Relaxed point defects in TlIn6F3O9 (P1)

Each is one defect in a periodic cell, named by the atoms that it adds and removes. Nearby atoms may have rearranged, and its site needn't be the most stable one. Unless it was free, the lattice is the bulk crystal's, which may come from another functional.

One F vacancy (F11In24O36Tl4, charge +1), loosely relaxed in r2SCAN:
75
Lattice="-7.3844 6.2462 -0.0083 0.0097 7.4805 -6.1646 -3.2691 -11.2936 -6.1428" pbc="T T T"
F -3.766 -1.932 -11.38
In -6.061 -1.813 -11.19
O -7.534 -0.145 -10.925
F -10.085 2.013 -10.269
In -9.487 -0.196 -10.171
In -3.139 -0.201 -10.14
In -5.447 -4.955 -9.675
In -6.475 1.331 -9.654
O -5.176 -0.402 -9.615
O -6.394 -2.953 -9.501
O -7.454 3.289 -9.463
O -9.306 -1.716 -8.578
O -4.009 4.53 -8.617
O -2.99 -1.7 -8.538
O -8.396 0.905 -8.498
O -2.022 0.896 -8.511
In -8.213 -3.453 -8.368
In -2.868 2.819 -8.365
In -9.263 2.817 -8.334
O -6.365 8.385 -8.06
In -4.025 -8.275 -7.989
O -4.333 -4.071 -8.002
In -5.088 -1.997 -8.003
O -5.332 2.154 -8.022
In -6.096 4.226 -7.973
O -1.639 4.026 -6.954
O -6.947 -2.272 -6.924
O -7.991 4.017 -6.939
Tl -7.542 -6.677 -6.756
Tl -8.531 -0.486 -6.785
Tl -2.203 -0.465 -6.756
Tl -3.23 5.783 -6.772
O -3.401 -6.986 -6.358
O -5.475 5.573 -6.406
O -6.521 11.828 -6.37
In -4.29 -5.153 -6.254
O -4.49 -0.779 -6.289
F -8.697 -4.199 -6.203
In -5.333 1.16 -6.196
F -3.348 2.067 -6.212
In -6.361 7.447 -6.208
F -4.4 8.43 -6.209
F -2.432 -4.051 -6.139
O -6.183 -5.145 -5.466
O -7.294 0.91 -5.543
O -8.306 7.157 -5.537
O -1.981 7.187 -5.544
F -5.813 3.098 -5.276
F -6.85 9.362 -5.264
In -7.206 -3.081 -5.011
In -8.11 3.186 -5.022
In -1.767 3.193 -5.032
O -3.262 4.79 -4.753
O -8.607 -1.459 -4.745
O -2.239 -1.464 -4.735
F -3.702 -5.424 -4.15
F -4.718 0.815 -4.12
F -5.73 7.011 -4.144
In -5.188 4.795 -4
In -4.135 -1.359 -3.944
O -6.163 -1.715 -3.582
In -7.507 0.059 -3.524
In -1.129 0.079 -3.513
O -7.224 4.595 -3.472
O -0.867 4.623 -3.463
O -8.44 2.05 -3.338
O -2.085 2.065 -3.337
O -5.043 3.319 -2.387
O -3.043 -0.305 -2.33
O -4.056 5.931 -2.34
In -3.894 1.625 -2.186
O -7.382 7.198 -1.886
In -7.128 3.005 -1.817
O -2.648 2.861 -0.79
In -0.045 -0.03 -0.045
